Relaxed structures: Sc3Zn on amorphous HfO2

The learned potential PET-MAD made the oxide and the electrode by melting and quenching. DFT then relaxed the atoms toward forces of 0.1 eV/Å.

A periodic stack of oxide and electrode (Hf42O84Sc41Zn13), relaxed in r2SCAN:
180
Lattice="10.5 0 0 0 10.5 0 0 0 25.4153" pbc="T T T"
Hf 8.561 5.288 0.019
O 3.63 3.739 0.114
Hf 3.013 1.724 0.207
O 1.619 5.888 0.299
Hf 6.571 2.822 0.566
O 8.527 3.339 0.604
Hf 5.624 10.169 0.618
O 4.399 8.526 0.84
Hf 5.981 6.854 0.851
O 7.147 8.774 0.957
O 4.117 6.038 1.052
O 9.71 8.1 1.145
O 1.755 8.396 1.115
O 4.884 1.64 1.274
O 9.979 5.291 1.441
Hf 0.277 9.877 1.616
O 2.526 0.31 1.656
O 2.207 2.808 1.826
Hf 0.18 3.398 1.819
O 7.685 6.038 1.838
Hf 0.737 6.781 2.078
O 5.647 3.98 2.193
Hf 3.594 4.414 2.259
O 0.019 1.369 2.397
O 7.199 2.046 2.511
O 5.288 10.12 2.644
Hf 8.123 8.043 2.684
O 8.943 9.971 2.685
O 5.951 7.353 2.841
Hf 3.398 9.194 2.933
O 1.416 4.963 3.006
O 2.344 7.406 3.334
Hf 7.281 4.297 3.448
Hf 1.926 1.517 3.473
Hf 5.391 1.53 3.485
O 9.181 3.401 3.63
O 10.006 7.575 3.646
O 1.288 9.862 3.559
Hf 8.727 1.2 3.667
O 3.673 2.842 3.787
O 4.191 5.461 3.949
O 3.605 0.382 4.303
O 7.398 8.551 4.477
O 6.953 0.759 4.664
O 6.095 3.313 4.734
Hf 0.607 3.967 4.72
O 7.425 5.742 4.814
Hf 5.846 7.124 4.863
O 4.144 8.384 4.863
Hf 0.215 8.975 5.107
Hf 2.876 6.677 5.181
O 9.414 0.164 5.311
O 1.002 2.067 5.276
Hf 4.306 3.917 5.583
O 2.238 4.741 5.727
O 9.951 5.085 5.943
O 1.212 7.459 6.025
Hf 7.503 9.788 6.075
O 4.64 5.954 6.244
Hf 3.761 0.029 6.428
O 1.623 9.986 6.394
O 3.896 2.056 6.453
Hf 8.632 6.487 6.586
O 9.274 8.483 6.575
O 6.766 7.676 6.676
O 5.69 10.297 6.892
Sc 0.712 1.243 7.199
Sc 0.812 5.019 7.606
Sc 1.763 8.373 7.884
Sc 4.15 5.69 8.205
Sc 3.619 2.686 8.42
Sc 9.287 9.164 8.59
Sc 6.618 7.536 8.711
Sc 8.155 3.446 8.789
Sc 5.996 0.061 8.942
Sc 9.159 6.224 9.748
Zn 1.794 6.191 9.778
Zn 6.14 4.929 10.024
Sc 2.747 0.378 10.079
Sc 0.665 3.01 10.2
Sc 3.909 8.009 10.312
Sc 8.555 1.025 10.918
Zn 7.963 8.773 10.873
Sc 0.776 8.559 11.052
Sc 5.533 2.33 11.167
Sc 3.554 4.63 11.281
Sc 5.623 9.94 12.028
Sc 8.136 4.05 12.067
Sc 0.698 5.567 12.147
Sc 6.469 6.753 12.083
Zn 0.384 0.505 12.333
Sc 2.606 2.203 13.031
Sc 3.782 6.844 13.347
Sc 2.704 9.632 13.408
Sc 8.903 8.427 13.452
Sc 10.257 2.85 13.667
Sc 5.475 3.889 14.05
Sc 7.69 1.133 14.102
Zn 0.97 7.568 14.063
Zn 4.854 1.127 14.244
Zn 9.645 5.678 14.401
Sc 2.158 4.858 14.774
Sc 5.585 8.97 14.873
Sc 0.289 10.38 15.168
Zn 8.171 3.68 15.336
Sc 7.238 6.36 15.548
Zn 1.247 2.372 15.904
Zn 4.636 5.828 15.965
Zn 8.076 9.437 16.02
Sc 2.707 7.817 16.214
Sc 3.261 0.446 16.557
Zn 3.595 3.207 16.561
Zn 6.162 0.811 16.677
Sc 10.144 7.663 16.677
Sc 10.465 4.657 16.947
Sc 9.081 1.542 17.248
Sc 6.237 3.615 17.291
Sc 5.495 8.59 17.886
Sc 3.146 5.543 18.209
O 9.757 6.303 18.213
Hf 1.373 2.235 18.584
O 2.707 0.44 18.679
O 1.256 4.324 18.845
Hf 7.807 6.185 18.94
O 6.934 4.322 19.022
O 7.16 8.094 19.023
Sc 2.12 8.982 19.154
O 9.989 1.738 19.257
O 5.301 9.928 19.511
Hf 4.34 1.217 19.697
Hf 0.643 6.01 19.838
O 8.901 9.902 20.344
O 2.439 2.251 20.402
O 2.863 5.929 20.386
O 0.61 7.926 20.449
O 4.811 3.106 20.497
O 9.294 5.512 20.51
Hf 6.895 9.266 20.622
O 6.751 6.167 20.718
Hf 8.975 1.307 21.034
Hf 6.419 4.222 20.962
O 2.957 8.892 21.036
O 8.059 3.089 21.171
Hf 2.99 3.933 21.258
O 6.954 0.722 21.398
O 5.442 8.088 21.699
Hf 10.038 8.937 21.813
O 4.395 0.728 21.854
O 1.018 4.764 21.86
Hf 3.674 7.217 21.916
O 8.109 8.15 22.011
O 0.892 0.016 22.097
Hf 9.41 4.366 22.125
O 4.795 5.158 22.065
O 10.143 2.467 22.398
Hf 2.873 10.233 22.663
O 7.558 4.993 22.831
Hf 6.775 6.899 22.773
O 9.003 0.142 22.969
Hf 6.019 0.861 23.232
O 2.975 3.382 23.153
O 3.059 8.455 23.518
O 2.908 5.957 23.567
O 10.138 8.308 23.676
Hf 0.108 1.13 23.831
O 5.807 2.848 23.837
O 6.591 9.464 23.874
O 9.995 5.013 23.994
Hf 1.475 4.58 24.098
Hf 4.726 4.625 24.067
O 5.179 6.766 24.18
O 1.942 0.564 24.315
O 4.371 0.402 24.462
O 7.795 7.054 24.632
Hf 8.543 9.075 24.615
O 0.889 2.803 25.086
O 6.995 0.993 25.2
Hf 3.015 7.345 25.235
O 6.414 4.857 25.336
O 9.845 0.086 25.41

A periodic stack of oxide and electrode (Hf42O84Sc41Zn13), relaxed in r2SCAN:
180
Lattice="10.5 0 0 0 10.5 0 0 0 24.3767" pbc="T T T"
Hf 0.803 4.127 0.235
O 6.744 5.942 0.249
O 7.129 9.215 0.276
O 4.371 9.35 0.378
Hf 0.946 0.462 0.453
O 9.421 7.676 0.454
O 5.512 3.748 0.627
O 9.362 0.085 0.698
Hf 4.64 5.692 0.761
Hf 3.8 2.593 1.02
Hf 7.728 4.036 1.072
Hf 0.944 7.34 1.12
O 5.317 1.104 1.226
O 2.955 7.085 1.263
Hf 7.485 7.554 1.297
O 9.541 3.327 1.884
O 1.853 3.428 1.869
O 5.566 7.395 2.09
O 2.338 10.093 2.06
O 0.303 5.765 2.179
Hf 3.829 8.682 2.277
Hf 8.924 1.145 2.447
O 0.505 1.225 2.351
O 7.307 2.509 2.559
O 4.444 5.03 2.787
O 7.26 5.148 2.767
O 7.385 10.437 2.944
O 3.89 2.205 3.017
O 0.674 8.301 2.959
O 8.316 7.772 3.1
Hf 5.752 1.23 3.234
Hf 0.493 3.327 3.419
O 4.763 9.964 3.438
Hf 1.195 10.277 3.716
Hf 10.015 6.829 3.877
Hf 5.668 6.319 3.992
O 9.67 10.304 4.077
O 9.265 2.318 4.222
O 3.847 7.635 4.153
Hf 3.728 3.79 4.306
Hf 7.75 3.772 4.443
O 9.701 4.838 4.446
O 5.798 2.927 4.629
O 1.837 4.36 4.579
Hf 7.854 9.347 4.657
O 1.159 1.626 4.815
O 6.292 8.048 5.099
O 2.629 9.947 5.127
O 6.171 0.324 5.248
O 7.033 5.462 5.285
O 4.382 5.388 5.395
O 0.927 6.987 5.384
O 8.988 7.783 5.536
Hf 4.624 9.343 5.451
Hf 9.738 1.335 6.032
Hf 2.894 6.68 5.965
O 3.71 2.7 6.14
O 7.758 2.536 6.299
Sc 0.344 4.976 6.283
O 8.427 10.232 6.395
Hf 2.382 1.065 6.568
Hf 5.677 1.903 6.602
Sc 7.613 6.667 6.791
O 0.561 10.38 6.83
O 4.095 7.958 6.887
O 4.288 0.273 6.97
Sc 10.459 8.265 6.959
Sc 3.615 4.049 7.841
Zn 0.588 3.012 7.98
Sc 8.301 3.149 8.198
Sc 7.791 10.339 8.274
Zn 1.807 5.948 8.405
Sc 4.612 7.247 8.791
Sc 0.421 0.456 8.92
Zn 6.329 5.033 8.87
Sc 9.566 5.934 9.074
Sc 4.202 10.466 9.108
Zn 2.548 2.1 9.489
Zn 9.392 8.717 9.88
Sc 5.506 2.632 9.978
Zn 6.337 9.036 10.05
Sc 1.775 8.082 10.169
Zn 7.3 6.756 10.511
Sc 0.471 3.53 10.662
Sc 8.2 1.081 11.033
Sc 2.904 5.256 11.004
Zn 5.539 5.14 11.46
Sc 8.181 4.199 11.688
Zn 5.545 0.229 11.838
Sc 10.169 6.574 11.956
Sc 4.63 7.894 12.016
Sc 0.554 10.293 11.993
Sc 2.953 1.95 12.311
Sc 7.815 8.68 12.377
Zn 10.149 2.252 12.857
Sc 5.978 2.599 13.162
Zn 3.062 9.957 13.497
Sc 2.131 7.344 13.583
Sc 3.985 4.615 13.935
Sc 6.684 6.23 13.911
Sc 0.964 4.407 14.115
Sc 8.257 0.727 14.158
Sc 10.189 8.971 14.406
Zn 9.318 6.336 14.484
Sc 5.607 9.602 14.509
Sc 8.399 3.712 14.815
Sc 0.686 1.514 15.378
Sc 4.318 6.96 15.877
Sc 4.6 1.617 16.083
Sc 2.512 9.557 16.15
Sc 0.613 7.006 16.433
Sc 8.043 8.562 16.46
Zn 7.934 5.885 16.719
Sc 5.834 4.177 16.763
Sc 7.734 1.378 17.064
Hf 2.609 4.382 17.143
O 1.27 0.563 17.204
Sc 10.038 4.141 17.271
O 4.22 5.672 17.604
Sc 5.385 9.553 17.756
O 3.811 2.781 17.866
O 1.306 5.83 17.893
O 8.366 10.074 17.963
Hf 0.014 9.629 18.102
O 1.219 3.279 18.38
Hf 2.324 1.485 18.757
O 6 4.106 18.936
O 7.643 1.911 19.049
Hf 5.571 6.339 18.998
O 4.355 8.125 19.143
Hf 5.453 2.036 19.176
O 9.409 4.443 19.154
Sc 2.213 7.184 19.275
Hf 9.041 6.878 19.407
O 2.032 10.002 19.504
O 0.334 8.047 19.579
O 5.861 10.392 19.678
O 9.962 0.049 20.039
Hf 7.919 10.422 20.005
O 7.282 6.018 20.147
O 8.111 8.479 20.069
Hf 7.7 3.888 20.203
O 3.816 1.355 20.338
Hf 0.585 3.998 20.398
O 2.129 5.359 20.418
Hf 3.956 9.731 20.415
O 1.433 2.093 20.585
O 4.758 6.118 20.903
O 6.438 2.49 21.097
O 9.975 5.751 21.087
Hf 0.798 9.53 21.196
O 9.35 2.992 21.304
O 2.566 8.058 21.325
O 4.011 3.578 21.714
Hf 2.764 2.029 22.123
O 2.517 10.409 22.115
O 7.288 4.669 22.183
Hf 3.172 5.299 22.202
O 7.781 0.153 22.336
Hf 6.178 6.354 22.31
O 10.232 8.202 22.294
O 4.938 9.44 22.272
O 1.509 3.829 22.485
O 10.392 0.184 22.776
Hf 9.067 1.853 22.843
Hf 5.79 3.374 22.812
O 7.85 7.48 22.778
Hf 9.555 6.316 22.888
O 4.688 1.659 23.213
Hf 3.222 8.649 23.219
O 4.264 6.875 23.352
Hf 8.907 9.264 23.433
O 1.002 6.118 23.779
Hf 5.75 0.044 23.872
O 7.505 2.477 23.964
O 0.03 2.309 24.097
O 2.449 1.643 24.227
O 9.285 4.756 24.187
O 1.467 9.026 24.254
O 3.143 4.464 24.355

A periodic stack of oxide and electrode (Hf42O84Sc41Zn13), relaxed in r2SCAN:
180
Lattice="10.5 0 0 0 10.5 0 0 0 25.4148" pbc="T T T"
Hf 8.829 8.888 0.154
Hf 3.399 9.248 0.184
Hf 5.836 6.927 0.368
O 4.709 3.162 0.846
O 1.693 5.163 0.835
O 1.979 0.132 0.862
O 10.03 7.485 1.019
O 6.992 8.655 0.964
O 2.125 7.839 1.087
O 4.548 0.267 1.232
O 7.038 1.053 1.243
O 4.23 5.657 1.224
O 7.107 5.586 1.425
O 10.41 2.005 1.614
O 9.409 4.521 1.635
O 4.597 8.17 1.65
O 9.235 9.734 2.004
Hf 0.858 3.814 2.09
O 2.464 2.538 2.226
Hf 6.013 9.796 2.446
Hf 8.694 1.236 2.482
Hf 3.148 6.798 2.544
Hf 4.322 3.643 2.713
Hf 2.754 0.636 3.015
Hf 10.474 8.113 2.961
Hf 7.958 5.005 3.227
O 2.85 4.837 3.352
O 1.42 9.583 3.386
O 5.845 4.715 3.534
O 8.427 3.051 3.649
O 1.382 6.805 3.638
O 6.951 0.694 3.737
O 9.133 6.611 3.68
O 4.286 9.936 3.68
O 4.553 2.071 3.844
O 0.365 4.023 3.98
O 6.706 8.732 4.079
O 9.567 0.663 4.227
O 4.278 7.059 4.205
O 2.051 1.131 4.852
O 9.827 8.723 4.898
Hf 1.747 5.131 5.132
Hf 9.891 2.549 5.197
Hf 7.938 9.954 5.174
O 7.528 5.558 5.325
Hf 5.815 1.773 5.423
Hf 5.345 5.658 5.365
Hf 4.614 8.807 5.381
Hf 0.984 9.988 5.452
Hf 9.044 6.884 5.837
O 7.917 1.505 6.035
O 2.651 8.796 5.954
O 5.863 3.701 6.064
O 3.549 4.992 6.109
O 1.107 3.438 6.224
O 0.368 6.064 6.232
O 5.903 10.323 6.152
O 5.557 7.355 6.415
O 0.035 1.071 6.558
O 8.065 8.502 6.669
O 4.175 1.813 6.767
Hf 2.123 1.722 7.135
Sc 7.606 4.129 7.072
Sc 0.059 4.492 7.731
Sc 4.411 3.755 7.77
Sc 8.934 1.372 7.86
Sc 2.626 8.957 8.016
Sc 6.6 7.994 8.062
Sc 5.121 0.502 8.244
Zn 8.591 6.141 8.79
Sc 9.932 8.632 9.207
Zn 6.278 5.315 9.427
Zn 2.05 3.398 9.497
Zn 2.648 0.754 9.688
Sc 7.15 2.648 10.003
Sc 1.673 6.247 9.984
Zn 4.387 7.406 9.954
Zn 7.652 10.247 9.958
Zn 4.095 4.905 10.481
Sc 0.124 1.54 10.564
Sc 9.508 4.654 10.911
Sc 4.258 2.262 11.143
Sc 7.473 7.38 11.164
Sc 2.033 9.032 11.18
Sc 5.114 9.731 11.243
Sc 9.505 9.668 12.123
Sc 1.868 4.133 12.312
Sc 6.135 4.351 12.502
Sc 7.068 1.065 12.771
Sc 3.999 6.885 12.819
Sc 0.257 6.919 12.918
Sc 9.561 2.652 13.191
Sc 2.033 1.031 13.352
Zn 4.666 1.812 13.789
Zn 1.98 8.76 14.014
Sc 8.398 5.471 14.064
Sc 7.532 8.447 14.162
Sc 4.672 9.618 14.558
Sc 3.653 3.978 15.007
Sc 10.07 0.019 15.07
Zn 2.497 6.526 15.142
Sc 0.555 4.623 15.239
Sc 6.703 3.082 15.354
Zn 7.438 0.427 15.574
Zn 9.283 2.592 15.84
Sc 5.824 6.141 15.906
Zn 2.19 10.036 16.073
Sc 10.474 7.627 16.343
Sc 1.481 1.972 16.722
Sc 4.684 0.949 17.142
Sc 3.696 8.015 17.155
Sc 6.904 8.781 17.236
Sc 8.641 5.024 17.251
Sc 2.119 4.998 17.715
Sc 5.179 4.007 18.149
Sc 8.995 1.278 18.154
O 0.172 8.104 18.336
O 1.149 1.677 18.811
Hf 1.279 9.754 18.79
O 3.062 8.698 18.987
O 4.552 0.518 19.208
O 3.356 3.994 19.248
Hf 6.559 6.393 19.212
O 7.482 0.715 19.309
O 8.663 5.669 19.302
O 6.988 8.547 19.293
Hf 3.085 2.009 19.527
O 1.792 5.954 19.499
O 9.369 2.729 19.635
O 9.9 10.42 19.624
O 6.613 3.958 19.756
Hf 4.927 9.097 19.808
Hf 0.015 6.779 19.898
Hf 6.07 1.827 20.186
Hf 3.694 5.742 20.301
O 5.119 7.146 20.518
O 1.877 0.319 20.734
Hf 8.156 9.683 20.704
Hf 0.083 1.588 20.816
Hf 8.449 4.158 20.762
O 9.034 7.863 20.955
O 1.134 8.107 21.024
O 6.194 10.298 21.183
O 4.281 1.953 21.298
O 10.132 5.468 21.598
O 1.623 2.862 21.725
O 4.337 4.73 21.828
O 3.957 9.236 21.83
O 7.071 2.696 21.924
O 9.114 0.561 21.965
O 9.583 3.03 22.127
O 7.474 5.424 22.209
Hf 2.024 9.298 22.227
Hf 5.904 4.246 22.85
Hf 8.731 7.01 22.792
O 7.439 8.652 22.754
Hf 3.082 1.861 22.898
Hf 5.655 9.616 23.047
Hf 0.575 4.117 23.135
O 1.482 0.541 23.361
Hf 8.431 1.809 23.471
O 4.574 2.941 23.844
O 2.077 5.512 23.763
O 6.722 0.678 23.901
O 10.041 8.113 23.949
O 4.13 0.359 24.092
O 2.216 8.403 24.067
O 9.945 5.542 24.209
O 2.057 2.918 24.446
O 5.21 5.481 24.353
O 9.996 2.871 24.483
O 7.309 3.394 24.519
O 4.992 8.335 24.496
O 7.716 6.78 24.689
O 9.417 0.304 24.837
Hf 3.481 4.532 25.018
Hf 1.012 6.947 24.956
Hf 0.697 1.244 25.188
Hf 5.511 1.544 25.354
Hf 8.397 4.894 25.393
